Relaxed structures from a DFT study of an O vacancy near the interface of SiO2 on 4H-SiC(11-20)

They can include metastable forms and reference structures, such as a clean host or a free molecule. Learned potentials proposed many of the starting structures, and made any amorphous part.

A periodic cell (C80H4O56Si106, charge +1, net moment 1 μB), relaxed in HSE06:
246
Lattice="10.6618 0 0 0 10.0772 0 0.455 0.5969 26.1351" pbc="T T T"
C 8.111 2.12 0.543
Si 2.798 0.146 0.637
C 2.832 2.072 0.592
C 6.415 9.523 0.621
Si 8.117 0.213 0.737
Si 4.573 5.185 0.75
C 4.551 7.072 0.685
Si 6.344 7.623 0.684
Si 1.028 2.637 0.793
Si 6.335 2.726 0.789
C 0.937 4.53 0.798
C 6.337 4.595 0.84
Si 9.923 5.349 0.816
C 10.041 7.219 0.768
C 1.075 9.513 0.764
Si 1.162 7.67 0.927
Si 5.446 0.149 2.173
Si 0.124 0.173 2.241
Si 3.699 2.666 2.2
Si 9.021 2.731 2.159
C 7.266 7.109 2.239
C 3.671 9.616 2.205
C 9.012 9.66 2.244
C 5.462 2.037 2.269
C 0.12 2.056 2.276
C 3.683 4.55 2.257
C 9.025 4.622 2.29
Si 1.911 5.161 2.31
Si 7.249 5.226 2.332
Si 3.716 7.714 2.276
Si 9.04 7.773 2.259
C 1.982 7.032 2.396
C 2.79 2.061 3.747
C 8.13 2.091 3.731
C 6.352 9.619 3.733
Si 2.796 0.17 3.76
Si 8.122 0.199 3.772
Si 1.009 2.683 3.809
Si 6.348 2.685 3.795
C 1.013 4.564 3.833
C 6.345 4.575 3.828
Si 4.575 5.202 3.799
Si 9.908 5.217 3.826
C 4.609 7.101 3.791
C 9.912 7.118 3.8
Si 1.031 7.723 3.844
Si 6.374 7.736 3.781
C 1.023 9.612 3.775
Si 0.126 0.174 5.318
Si 5.457 0.172 5.292
C 0.121 2.063 5.333
C 5.457 2.064 5.322
Si 3.679 2.688 5.3
Si 9.011 2.699 5.302
C 3.682 4.578 5.327
C 9.013 4.585 5.343
Si 7.238 5.214 5.349
C 7.249 7.11 5.321
Si 3.693 7.729 5.321
Si 9.018 7.74 5.33
C 3.683 9.618 5.299
C 9.007 9.63 5.308
Si 1.909 5.208 5.352
C 1.918 7.103 5.362
Si 2.79 0.175 6.84
Si 8.118 0.181 6.845
C 2.786 2.069 6.836
C 8.117 2.074 6.841
C 6.343 9.623 6.836
Si 1.01 2.694 6.868
Si 6.341 2.694 6.86
C 1.015 4.582 6.879
C 6.346 4.583 6.874
Si 4.572 5.213 6.861
Si 9.904 5.218 6.871
C 4.579 7.108 6.85
C 9.908 7.114 6.863
Si 1.021 7.735 6.878
Si 6.352 7.736 6.851
C 1.013 9.623 6.855
C 5.448 2.073 8.395
C 10.776 2.075 8.406
Si 3.671 2.695 8.375
Si 9.003 2.7 8.386
C 3.68 4.584 8.393
C 9.011 4.588 8.397
Si 1.907 5.217 8.408
Si 7.238 5.219 8.401
C 1.911 7.112 8.406
C 7.242 7.114 8.387
Si 3.686 7.735 8.379
Si 9.015 7.74 8.392
C 3.675 9.623 8.379
C 9.004 9.629 8.383
Si 5.45 10.256 8.377
Si 10.779 10.259 8.391
C 2.773 2.07 9.9
C 8.105 2.078 9.923
Si 1 2.701 9.946
Si 6.331 2.7 9.934
C 1.017 4.589 9.944
C 6.348 4.589 9.938
Si 4.574 5.217 9.924
Si 9.905 5.222 9.923
C 4.581 7.11 9.902
C 9.911 7.116 9.926
Si 1.02 7.742 9.931
Si 6.354 7.741 9.916
C 1 9.634 9.932
C 6.334 9.63 9.917
Si 2.777 10.255 9.913
Si 8.109 10.26 9.915
Si 3.654 2.695 11.426
C 7.267 7.12 11.448
Si 3.69 7.729 11.423
Si 5.427 10.268 11.447
C 5.429 2.083 11.476
C 10.756 2.095 11.505
Si 8.987 2.706 11.456
C 3.682 4.577 11.457
C 9.02 4.594 11.455
Si 1.916 5.225 11.472
Si 7.244 5.224 11.464
C 1.916 7.118 11.46
Si 9.036 7.751 11.457
C 3.663 9.618 11.453
C 8.992 9.637 11.452
Si 10.766 10.274 11.467
C 2.716 2.051 12.903
C 4.636 7.055 12.895
C 8.066 2.065 12.99
Si 0.999 2.74 13.047
Si 6.313 2.707 13.027
C 1.063 4.638 13.045
C 6.363 4.591 13.021
Si 4.583 5.178 12.991
Si 9.934 5.248 12.962
C 9.937 7.13 13.006
Si 1.055 7.762 12.999
Si 6.367 7.762 12.952
C 0.981 9.636 13.005
C 6.287 9.65 12.983
Si 8.066 10.245 12.978
Si 2.746 10.251 12.979
Si 3.549 2.617 14.418
Si 8.961 2.749 14.43
Si 3.84 7.706 14.381
C 9.017 4.632 14.473
Si 7.267 5.328 14.493
C 2.058 7.228 14.521
C 7.238 7.191 14.516
Si 9 7.725 14.522
C 3.693 9.548 14.479
C 8.968 9.579 14.462
Si 10.676 10.239 14.497
C 5.336 2.07 14.553
C 10.708 2.059 14.574
C 3.705 4.522 14.571
Si 1.974 5.347 14.581
Si 5.421 10.254 14.559
H 8.473 9.961 15.363
H 2.864 2.112 15.625
O 4.726 7.301 15.732
O 5.463 2.725 15.847
O 0.947 5.099 15.819
O 3.033 9.502 15.791
O 6.166 9.513 15.826
Si 4.972 4.31 15.95
O 6.415 5.045 15.863
Si 10 5.334 15.897
O 9.66 6.942 15.864
Si 1.76 8.434 15.924
O 0.535 9.483 15.857
O 8.455 2.359 15.961
O 0.34 2.466 15.955
Si 6.251 7.873 15.969
Si 9.699 2.831 16.912
O 9.605 4.444 17.209
O 1.633 7.632 17.333
O 4.329 4.641 17.39
O 6.763 7.638 17.504
O 9.741 2.083 18.309
Si 7.795 7.299 18.722
Si 4.546 4.294 18.928
Si 1.657 7.712 18.914
O 8.926 8.472 18.889
O 3.978 2.82 19.214
O 3.261 7.989 19.242
O 6.1 4.329 19.319
O 0.777 8.927 19.491
O 3.97 10.453 19.628
O 1.374 6.384 19.79
Si 9.311 2.061 19.852
O 3.741 5.309 19.87
Si 9.902 9.105 20.014
O 7.794 2.522 20.088
Si 3.995 9 20.147
Si 3.395 1.782 20.248
O 6.989 7.315 20.174
O 9.524 0.548 20.312
O 1.792 1.829 20.312
Si 6.912 3.757 20.599
O 10.217 3.038 20.756
Si 2.442 5.62 20.762
O 7.753 5.001 21.181
Si 1.032 2.85 21.336
O 1.776 4.287 21.338
O 9.8 8.4 21.449
O 4.552 8.61 21.535
Si 7.128 6.438 21.555
O 3.849 1.819 21.775
O 5.909 3.304 21.76
O 2.972 6.564 21.985
O 5.624 6.319 22.168
Si 4.356 7.241 22.484
Si 5.104 2.272 22.689
O 8.056 7.068 22.702
O 1.065 2.249 22.835
Si 8.999 8.372 22.85
O 5.965 0.968 23.004
O 8.033 9.619 23.136
Si 7.244 0.684 23.965
O 8.118 2.045 23.966
O 4.568 2.958 24.025
O 4.347 7.81 23.962
O 10.117 8.255 24.011
O 10.073 3.765 24.052
Si 0.882 3.121 24.194
O 2.245 4.01 24.348
O 7.619 4.569 24.454
Si 8.679 3.322 24.788
Si 3.656 3.667 25.147
Si 3.942 8.329 25.441
Si 10.293 8.972 25.446
O 6.494 10.475 25.397
Si 7.776 5.788 25.544
O 7.449 7.406 25.489
O 3.868 9.966 25.496
O 9.139 10.108 25.544
O 4.321 5.098 25.555
O 0.955 9.949 25.559
O 0.772 2.451 25.659
O 9.385 5.631 25.711
O 2.453 7.733 25.741
H 6.023 2.891 25.753
H 1.915 5.527 26.063

A periodic cell (C80H4O56Si106), relaxed in HSE06:
246
Lattice="10.6618 0 0 0 10.0772 0 0.455 0.5969 26.1351" pbc="T T T"
C 8.113 2.116 0.54
Si 2.8 0.157 0.628
C 2.832 2.082 0.586
C 6.419 9.522 0.633
Si 8.12 0.211 0.734
Si 4.576 5.195 0.737
C 4.552 7.082 0.668
Si 6.346 7.623 0.681
Si 1.028 2.638 0.764
Si 6.338 2.728 0.78
C 0.938 4.534 0.787
C 6.341 4.598 0.833
Si 9.926 5.353 0.8
C 10.048 7.222 0.752
C 1.076 9.517 0.755
Si 1.172 7.674 0.904
Si 9.024 2.731 2.146
Si 0.127 0.175 2.229
Si 5.449 0.151 2.172
Si 3.7 2.671 2.188
C 7.272 7.11 2.237
Si 9.047 7.774 2.245
C 3.673 9.621 2.201
C 9.017 9.66 2.242
C 5.464 2.039 2.265
C 0.123 2.059 2.259
C 3.687 4.555 2.251
C 9.029 4.623 2.28
Si 1.914 5.165 2.296
Si 7.253 5.227 2.322
Si 3.719 7.718 2.257
C 1.984 7.036 2.383
C 2.793 2.064 3.74
C 8.134 2.092 3.725
C 6.356 9.62 3.733
Si 2.8 0.172 3.751
Si 8.126 0.199 3.766
Si 1.013 2.684 3.793
Si 6.351 2.686 3.787
C 1.017 4.565 3.823
C 6.349 4.576 3.822
Si 4.578 5.204 3.789
Si 9.912 5.218 3.814
C 4.612 7.104 3.781
C 9.916 7.119 3.791
Si 1.036 7.724 3.83
Si 6.379 7.737 3.774
C 1.027 9.614 3.768
Si 0.131 0.174 5.309
Si 5.462 0.173 5.287
C 0.126 2.064 5.323
C 5.461 2.065 5.317
Si 3.683 2.689 5.291
Si 9.015 2.699 5.293
C 3.686 4.579 5.321
C 9.018 4.586 5.335
Si 1.913 5.208 5.342
Si 7.242 5.214 5.341
C 7.253 7.11 5.317
Si 3.698 7.73 5.311
Si 9.023 7.739 5.321
C 3.687 9.619 5.293
C 9.012 9.63 5.304
C 1.922 7.104 5.353
Si 2.795 0.175 6.834
Si 8.124 0.18 6.84
C 2.791 2.069 6.83
C 8.122 2.074 6.835
C 4.583 7.107 6.843
Si 6.357 7.734 6.847
C 1.017 9.623 6.849
C 6.348 9.623 6.832
Si 1.014 2.693 6.859
Si 6.345 2.693 6.854
C 1.02 4.581 6.872
C 6.351 4.583 6.869
Si 4.577 5.213 6.855
Si 9.908 5.217 6.863
C 9.912 7.113 6.857
Si 1.026 7.734 6.87
C 5.453 2.071 8.389
C 10.782 2.074 8.399
Si 3.676 2.693 8.37
Si 9.008 2.698 8.381
C 3.686 4.582 8.388
C 9.017 4.587 8.392
Si 1.911 5.215 8.403
Si 7.242 5.217 8.397
C 1.916 7.111 8.399
C 7.247 7.112 8.383
Si 3.691 7.733 8.373
Si 9.02 7.738 8.388
C 3.68 9.621 8.372
C 9.009 9.627 8.378
Si 5.455 10.254 8.373
Si 10.785 10.258 8.386
C 2.779 2.068 9.895
C 8.111 2.075 9.917
Si 1.006 2.699 9.943
Si 6.337 2.697 9.931
C 1.022 4.586 9.94
C 6.354 4.587 9.933
Si 4.579 5.214 9.922
Si 9.91 5.219 9.921
C 4.586 7.107 9.896
C 9.916 7.114 9.921
Si 1.025 7.739 9.929
Si 6.359 7.737 9.916
C 1.006 9.631 9.926
C 6.339 9.627 9.913
Si 2.783 10.252 9.908
Si 8.115 10.257 9.912
Si 3.659 2.692 11.424
C 7.272 7.116 11.448
Si 3.695 7.724 11.419
C 3.669 9.614 11.444
C 8.998 9.633 11.447
Si 5.434 10.263 11.445
C 5.435 2.078 11.471
C 10.762 2.091 11.5
Si 8.993 2.702 11.454
C 3.688 4.574 11.455
C 9.026 4.59 11.452
Si 1.921 5.221 11.473
Si 7.25 5.22 11.463
C 1.92 7.115 11.457
Si 9.041 7.747 11.458
Si 10.772 10.27 11.465
C 2.722 2.048 12.898
C 4.641 7.048 12.887
C 8.073 2.059 12.983
Si 1.005 2.736 13.048
Si 6.32 2.701 13.025
C 1.071 4.635 13.043
C 6.37 4.586 13.016
Si 4.588 5.172 12.997
Si 9.94 5.245 12.966
C 9.937 7.127 13.005
Si 1.058 7.757 13.006
Si 6.373 7.754 12.959
C 0.986 9.632 12.998
C 6.296 9.643 12.977
Si 2.751 10.246 12.972
Si 8.075 10.239 12.978
Si 3.556 2.611 14.418
Si 8.968 2.745 14.427
Si 3.834 7.701 14.37
C 5.343 2.059 14.545
C 9.024 4.626 14.472
Si 7.274 5.321 14.496
C 2.059 7.224 14.521
C 7.237 7.185 14.529
Si 9.003 7.716 14.533
C 3.698 9.543 14.462
C 8.975 9.572 14.462
Si 10.687 10.228 14.5
C 10.714 2.05 14.572
C 3.714 4.512 14.578
Si 1.982 5.343 14.589
Si 5.426 10.242 14.553
H 8.481 9.956 15.362
H 2.868 2.099 15.619
O 4.713 7.285 15.712
O 5.471 2.703 15.84
O 0.95 5.082 15.817
O 3.046 9.509 15.769
O 6.16 9.499 15.823
O 8.454 2.347 15.948
O 6.423 5.024 15.856
Si 10.005 5.324 15.909
O 9.677 6.931 15.857
O 0.551 9.471 15.85
O 0.336 2.455 15.952
Si 4.984 4.289 15.971
Si 6.229 7.856 15.991
Si 1.785 8.427 15.954
Si 9.692 2.809 16.917
O 9.602 4.424 17.207
O 4.371 4.604 17.413
O 1.718 7.644 17.351
O 6.693 7.59 17.527
O 9.714 2.037 18.296
Si 4.584 4.315 18.977
Si 1.655 7.85 18.954
Si 6.806 8.182 19.057
O 8.249 8.987 19.125
O 0.345 8.771 19.228
O 3.919 2.912 19.326
O 6.149 4.271 19.341
O 3.14 8.382 19.312
O 4.327 0.469 19.675
O 3.86 5.469 19.829
O 1.462 6.488 19.821
Si 4.574 8.96 19.835
Si 9.394 2.096 19.874
Si 9.633 9.175 19.989
O 7.868 2.497 20.142
O 7.026 7.077 20.222
O 1.856 1.742 20.283
Si 3.479 1.695 20.259
O 9.691 0.637 20.437
O 10.347 3.137 20.641
Si 6.933 3.697 20.636
Si 2.538 5.69 20.738
Si 1.152 2.862 21.241
O 1.931 4.283 21.224
O 7.761 4.888 21.321
O 9.629 8.387 21.39
O 4.665 8.546 21.407
O 5.891 3.216 21.747
Si 7.128 6.33 21.652
O 3.779 1.811 21.839
O 3.02 6.556 22.025
O 5.638 6.266 22.288
Si 4.405 7.309 22.415
Si 5.061 2.232 22.698
O 1.081 2.315 22.772
O 8.072 6.993 22.783
Si 8.957 8.339 22.846
O 5.924 0.935 23.039
O 7.98 9.57 23.176
O 4.368 7.889 23.916
Si 7.211 0.664 23.971
O 8.105 2.017 23.969
O 4.584 2.956 24.046
O 10.061 3.754 24.045
O 10.125 8.28 23.974
Si 0.887 3.136 24.147
O 2.245 4.031 24.343
O 7.613 4.55 24.464
Si 8.673 3.301 24.772
Si 3.655 3.68 25.13
Si 3.953 8.348 25.393
Si 10.3 8.975 25.417
O 6.486 10.48 25.422
Si 7.779 5.786 25.529
O 7.46 7.408 25.497
O 3.87 9.984 25.496
O 9.144 10.104 25.549
O 0.787 2.458 25.622
O 4.319 5.107 25.556
O 0.961 9.952 25.55
O 9.388 5.635 25.699
O 2.468 7.743 25.726
H 6.022 2.89 25.751
H 1.915 5.534 26.052

A periodic cell (C80H4O56Si106, charge +1, net moment 1 μB), relaxed in HSE06:
246
Lattice="10.6618 0 0 0 10.0772 0 0.455 0.5969 26.1351" pbc="T T T"
C 8.113 2.116 0.538
Si 2.799 0.158 0.625
C 2.833 2.082 0.584
C 6.418 9.523 0.632
Si 8.12 0.212 0.731
Si 4.575 5.195 0.734
C 4.551 7.082 0.669
Si 6.345 7.624 0.678
Si 1.028 2.639 0.761
Si 6.337 2.728 0.777
C 0.938 4.535 0.786
C 6.34 4.598 0.832
Si 9.925 5.354 0.797
C 10.047 7.223 0.752
C 1.076 9.518 0.755
Si 1.17 7.675 0.903
Si 9.024 2.733 2.141
Si 0.126 0.176 2.226
Si 5.448 0.153 2.168
Si 3.7 2.672 2.183
C 7.271 7.111 2.237
Si 9.045 7.775 2.242
C 3.672 9.622 2.201
C 9.017 9.661 2.242
C 5.464 2.041 2.265
C 0.123 2.06 2.259
C 3.686 4.556 2.25
C 9.028 4.624 2.279
Si 1.913 5.166 2.292
Si 7.252 5.228 2.318
Si 3.718 7.719 2.254
C 1.983 7.037 2.384
Si 2.799 0.174 3.747
C 2.793 2.066 3.74
C 8.133 2.094 3.725
C 6.355 9.622 3.733
Si 8.125 0.201 3.762
Si 1.012 2.686 3.789
Si 6.351 2.688 3.782
C 1.016 4.567 3.823
C 6.348 4.578 3.822
Si 4.577 5.206 3.784
Si 9.911 5.22 3.809
C 4.611 7.106 3.782
C 9.915 7.12 3.792
Si 1.034 7.726 3.827
Si 6.378 7.738 3.77
C 1.026 9.616 3.768
Si 0.13 0.176 5.304
Si 5.46 0.175 5.282
C 0.124 2.066 5.324
C 5.459 2.067 5.317
Si 3.682 2.691 5.285
Si 9.014 2.701 5.288
C 3.685 4.581 5.321
C 9.016 4.588 5.336
Si 1.912 5.211 5.336
Si 7.241 5.216 5.335
C 7.252 7.112 5.318
Si 3.697 7.732 5.306
Si 9.021 7.742 5.317
C 3.686 9.621 5.294
C 9.011 9.633 5.305
C 1.921 7.107 5.354
Si 2.793 0.177 6.828
Si 8.123 0.182 6.835
C 2.789 2.072 6.83
C 8.12 2.076 6.837
Si 6.345 2.697 6.846
Si 4.575 5.216 6.848
C 4.582 7.11 6.844
Si 6.355 7.738 6.841
C 6.347 9.626 6.834
Si 1.012 2.696 6.853
C 1.018 4.584 6.873
C 6.349 4.586 6.869
Si 9.907 5.221 6.858
C 9.911 7.116 6.859
Si 1.025 7.738 6.865
C 1.016 9.626 6.85
C 5.449 2.073 8.39
C 10.779 2.077 8.401
Si 3.672 2.698 8.36
Si 9.007 2.703 8.373
C 3.684 4.586 8.389
C 9.015 4.59 8.394
Si 1.909 5.22 8.396
Si 7.242 5.222 8.388
C 1.915 7.115 8.402
C 7.246 7.115 8.386
Si 3.689 7.737 8.367
Si 9.02 7.742 8.383
C 3.679 9.625 8.375
C 9.008 9.63 8.381
Si 5.454 10.255 8.368
Si 10.784 10.261 8.38
C 2.773 2.072 9.893
C 8.109 2.078 9.921
Si 1 2.706 9.934
Si 6.338 2.704 9.913
C 1.02 4.591 9.942
C 6.351 4.59 9.934
Si 4.576 5.221 9.912
Si 9.909 5.224 9.915
C 4.585 7.112 9.899
C 9.915 7.118 9.925
Si 1.024 7.744 9.924
Si 6.359 7.74 9.911
C 1.005 9.636 9.928
C 6.34 9.63 9.917
Si 2.782 10.256 9.902
Si 8.117 10.259 9.909
Si 3.65 2.703 11.404
Si 8.989 2.71 11.447
Si 7.253 5.226 11.449
Si 3.693 7.731 11.415
C 3.67 9.621 11.449
Si 5.434 10.258 11.441
C 5.423 2.077 11.467
C 10.758 2.096 11.506
C 3.686 4.582 11.455
C 9.025 4.594 11.457
Si 1.917 5.231 11.466
C 1.92 7.122 11.46
C 7.273 7.118 11.452
Si 9.045 7.75 11.457
C 9 9.638 11.451
Si 10.774 10.273 11.462
C 2.726 2.057 12.894
C 4.642 7.06 12.892
C 8.053 2.057 13.002
Si 0.993 2.748 13.045
Si 6.322 2.723 12.958
C 1.073 4.645 13.046
C 6.362 4.586 13.019
Si 4.586 5.188 12.982
Si 9.94 5.253 12.966
C 9.94 7.133 13.01
Si 6.38 7.747 12.962
Si 1.06 7.768 13.003
C 0.992 9.642 13.001
C 6.304 9.64 12.98
Si 8.084 10.234 12.98
Si 2.755 10.254 12.97
Si 3.512 2.659 14.399
Si 8.968 2.751 14.437
Si 3.847 7.707 14.381
C 9.029 4.629 14.475
Si 7.286 5.315 14.495
C 2.07 7.248 14.525
C 7.238 7.174 14.539
Si 9.008 7.716 14.54
C 3.703 9.573 14.482
C 8.979 9.573 14.469
Si 10.691 10.233 14.502
C 5.344 2.037 14.622
C 10.713 2.056 14.57
C 3.717 4.527 14.579
Si 1.97 5.367 14.588
Si 5.473 10.203 14.564
H 8.493 9.959 15.372
H 2.886 2.112 15.62
O 4.719 7.275 15.719
O 5.496 2.681 15.814
O 0.955 5.097 15.819
O 3.059 9.53 15.773
O 6.18 9.477 15.842
O 0.336 2.467 15.944
O 6.433 4.971 15.851
Si 10.007 5.329 15.921
O 9.68 6.935 15.863
O 0.564 9.49 15.854
O 8.456 2.352 15.955
Si 4.962 4.33 15.975
Si 6.244 7.832 16.016
Si 1.791 8.443 15.97
Si 9.697 2.809 16.93
O 9.606 4.424 17.211
O 4.354 4.56 17.416
O 1.73 7.652 17.355
O 6.696 7.555 17.541
O 9.729 2.027 18.297
Si 4.58 4.296 18.998
Si 1.655 7.846 18.968
Si 6.808 8.165 19.077
O 8.25 8.97 19.12
O 0.342 8.763 19.225
O 3.918 2.892 19.33
O 6.15 4.264 19.328
O 3.143 8.373 19.315
O 4.329 0.458 19.676
O 3.853 5.462 19.82
O 1.461 6.478 19.819
Si 4.576 8.949 19.847
Si 9.396 2.086 19.879
Si 9.629 9.162 19.994
O 7.867 2.494 20.119
O 7.029 7.06 20.234
O 1.853 1.728 20.285
Si 3.476 1.676 20.272
O 9.683 0.624 20.435
O 10.348 3.127 20.642
Si 6.931 3.686 20.63
Si 2.534 5.68 20.742
Si 1.152 2.85 21.246
O 1.934 4.269 21.218
O 7.756 4.872 21.326
O 9.624 8.371 21.391
O 4.67 8.534 21.413
O 5.872 3.197 21.719
Si 7.128 6.313 21.668
O 3.772 1.791 21.849
O 3.02 6.547 22.023
O 5.635 6.25 22.294
Si 4.405 7.297 22.423
Si 5.059 2.224 22.698
O 1.08 2.307 22.775
O 8.073 6.981 22.792
Si 8.956 8.33 22.852
O 5.928 0.932 23.037
O 7.979 9.562 23.174
O 4.367 7.882 23.92
Si 7.215 0.66 23.97
O 8.107 2.014 23.966
O 4.589 2.963 24.039
O 10.061 3.753 24.041
O 10.127 8.276 23.975
Si 0.886 3.132 24.148
O 2.244 4.027 24.341
O 7.611 4.548 24.462
Si 8.673 3.3 24.768
Si 3.656 3.681 25.126
Si 3.952 8.347 25.394
Si 10.3 8.975 25.416
O 6.486 10.48 25.422
Si 7.779 5.785 25.526
O 7.459 7.408 25.497
O 3.87 9.983 25.495
O 9.143 10.103 25.548
O 0.784 2.457 25.624
O 4.317 5.108 25.555
O 0.96 9.953 25.55
O 9.388 5.634 25.697
O 2.467 7.743 25.727
H 6.019 2.886 25.751
H 1.915 5.534 26.05
